Relaxed structures from a DFT study of a free-standing 0.83 nm thick (100) film of IrSi (Pnma); 9 atomic layers, both faces Si-terminated and cut 1.00 Å above the next Ir layer

They can include metastable forms, forms that only their symmetry keeps from distorting, and reference structures, such as a clean host or a free molecule. Many lattices were held, and may come from another functional.

A film (6 Ir and 6 Si atoms), relaxed in PBEsol:
12
Lattice="3.2566 0 0 0 6.2777 0 0 0 22.6" pbc="T T F"
Si 2.442 2.711 7.703
Ir 0.814 1.207 8.548
Ir 2.442 4.935 8.549
Si 0.814 3.55 9.534
Si 2.442 0.393 10.288
Ir 0.814 1.873 11.281
Ir 2.442 4.405 11.319
Si 0.814 5.885 12.312
Si 2.442 2.727 13.066
Ir 0.814 1.342 14.051
Ir 2.442 5.07 14.052
Si 0.814 3.566 14.897

A film (6 Ir and 6 Si atoms), relaxed in r2SCAN:
12
Lattice="3.2566 0 0 0 6.2777 0 0 0 22.6" pbc="T T F"
Si 2.442 2.71 7.692
Ir 0.814 1.218 8.534
Ir 2.442 4.927 8.546
Si 0.814 3.542 9.515
Si 2.442 0.393 10.289
Ir 0.814 1.865 11.278
Ir 2.442 4.412 11.322
Si 0.814 5.885 12.311
Si 2.442 2.736 13.085
Ir 0.814 1.351 14.054
Ir 2.442 5.059 14.066
Si 0.814 3.568 14.908
